Relaxed surfaces of Ta2CdC (P-3m1)

Miller indices refer to the conventional cell with roughly a = 3.1 Å, c = 14.7 Å. A slab's termination, or an adsorbate's site, needn't be the most stable one. Unless it was free, the lattice is the bulk crystal's, which may come from another functional.

A (0001) slab with CO added as an adsorbate (C9Cd8OTa16), relaxed in r2SCAN with the first 16 atoms held:
34
Lattice="6.2288 0 0 -3.1144 5.3943 0 0 0 27.1734" pbc="T T F"
Cd 1.557 0.899 6.202
Cd 4.672 0.899 6.202
Cd 0 3.596 6.202
Cd 3.114 3.596 6.202
Ta 0 1.798 8.642
Ta 3.114 1.798 8.642
Ta -1.557 4.495 8.642
Ta 1.557 4.495 8.642
C 0 0 9.857
C 3.114 0 9.857
C -1.557 2.697 9.857
C 1.557 2.697 9.857
Ta 1.557 0.899 11.096
Ta 4.672 0.899 11.096
Ta 0 3.596 11.096
Ta 3.114 3.596 11.096
Ta -0.002 1.796 13.573
Ta 3.112 1.793 13.582
Ta -1.556 4.495 13.582
Ta 1.552 4.495 13.582
C 1.555 2.695 14.81
C 4.67 2.695 14.81
C -0.002 5.392 14.835
C 3.112 5.392 14.81
Ta 1.541 0.905 16.039
Ta 4.683 0.905 16.039
Ta -0.002 3.578 16.039
Ta 3.112 3.594 16.019
Cd 3.111 1.788 18.448
Cd -1.556 4.494 18.448
Cd 1.548 4.495 18.448
Cd -0.002 1.793 18.498
C -0.037 1.816 20.866
O -0.078 1.84 21.998

A (0001) slab with CO added as an adsorbate (C9Cd8OTa16), relaxed in r2SCAN with the first 16 atoms held:
34
Lattice="6.2288 0 0 -3.1144 5.3943 0 0 0 27.1734" pbc="T T F"
Cd 1.557 0.899 6.202
Cd 4.672 0.899 6.202
Cd 0 3.596 6.202
Cd 3.114 3.596 6.202
Ta 0 1.798 8.642
Ta 3.114 1.798 8.642
Ta -1.557 4.495 8.642
Ta 1.557 4.495 8.642
C 0 0 9.857
C 3.114 0 9.857
C -1.557 2.697 9.857
C 1.557 2.697 9.857
Ta 1.557 0.899 11.096
Ta 4.672 0.899 11.096
Ta 0 3.596 11.096
Ta 3.114 3.596 11.096
Ta 0 1.798 13.58
Ta 3.114 1.798 13.581
Ta -1.557 4.495 13.58
Ta 1.557 4.495 13.58
C 0 0 14.82
C 3.114 0 14.82
C -1.557 2.697 14.82
C 1.557 2.697 14.82
Ta 1.557 0.899 16.036
Ta 4.672 0.899 16.036
Ta 0 3.596 16.033
Ta 3.114 3.597 16.036
Cd 0 1.8 18.473
Cd 3.114 1.798 18.474
Cd -1.556 4.494 18.473
Cd 1.556 4.494 18.473
C 0 0 22.652
O 0 0 23.778
